Relaxed crystal structures

Ca2Pt3Sn5 (Pnma), relaxed in r2SCAN:
{"group": "Pnma", "cell": {"a": 7.417, "b": 4.47, "c": 26.569}, "sites": [["Ca", "4c", 0.2158, 0.25, 0.2266], ["Ca", "4c", 0.2481, 0.25, 0.9228], ["Pt", "4c", 0.2445, 0.25, 0.528], ["Pt", "4c", 0.4609, 0.25, 0.3574], ["Pt", "4c", 0.499, 0.25, 0.8003], ["Sn", "4c", 0.0393, 0.25, 0.0434], ["Sn", "4c", 0.0943, 0.25, 0.347], ["Sn", "4c", 0.1212, 0.25, 0.7977], ["Sn", "4c", 0.2899, 0.25, 0.6316], ["Sn", "4c", 0.4643, 0.25, 0.0431]]}

Ca2Pt2Ga (C2/c), relaxed in r2SCAN:
{"group": "C2/c", "cell": {"a": 9.816, "b": 5.656, "c": 7.786, "beta": 102.49}, "sites": [["Ca", "8f", 0.1499, 0.1365, 0.1496], ["Pt", "8f", 0.1303, 0.3658, 0.5031], ["Ga", "4e", 0, 0.6264, 0.25]]}

Ca3Pt4Cd8 (Fm-3m), relaxed in r2SCAN:
{"group": "Fm-3m", "cell": {"a": 13.548}, "sites": [["Ca", "24e", 0.212, 0, 0], ["Pt", "4a", 0, 0, 0], ["Pt", "4b", 0.5, 0.5, 0.5], ["Pt", "24d", 0, 0.25, 0.25], ["Cd", "32f", 0.1649, 0.1649, 0.1649], ["Cd", "32f", 0.3806, 0.3806, 0.3806]]}

CaPtGe (Pnma), relaxed in PBEsol:
{"group": "Pnma", "cell": {"a": 7.095, "b": 4.399, "c": 7.384}, "sites": [["Ca", "4c", 0.0071, 0.25, 0.1952], ["Pt", "4c", 0.3024, 0.25, 0.9063], ["Ge", "4c", 0.1788, 0.25, 0.5819]]}

CaPtSn (Pnma), relaxed in r2SCAN:
{"group": "Pnma", "cell": {"a": 7.352, "b": 4.607, "c": 7.93}, "sites": [["Ca", "4c", 0.0186, 0.25, 0.187], ["Pt", "4c", 0.2909, 0.25, 0.8961], ["Sn", "4c", 0.1681, 0.25, 0.5755]]}

CaPtSi (P21/c), relaxed in r2SCAN:
{"group": "P2_1/c", "cell": {"a": 5.935, "b": 5.9, "c": 7.699, "beta": 117.79}, "sites": [["Ca", "4e", 0.2039, 0.1299, 0.3868], ["Pt", "4e", 0.3759, 0.6078, 0.3095], ["Si", "4e", 0.2381, 0.6221, 0.5556]]}

CaPtCd (Pnma), relaxed in r2SCAN:
{"group": "Pnma", "cell": {"a": 7.241, "b": 4.298, "c": 8.513}, "sites": [["Ca", "4c", 0.0348, 0.25, 0.1772], ["Pt", "4c", 0.2586, 0.25, 0.8723], ["Cd", "4c", 0.142, 0.25, 0.5633]]}

CaPtCd2 (Cmcm), relaxed in r2SCAN:
{"group": "Cmcm", "cell": {"a": 4.322, "b": 10.092, "c": 8.15}, "sites": [["Ca", "4c", 0, 0.0642, 0.25], ["Pt", "4c", 0, 0.7729, 0.25], ["Cd", "8f", 0, 0.3571, 0.0547]]}
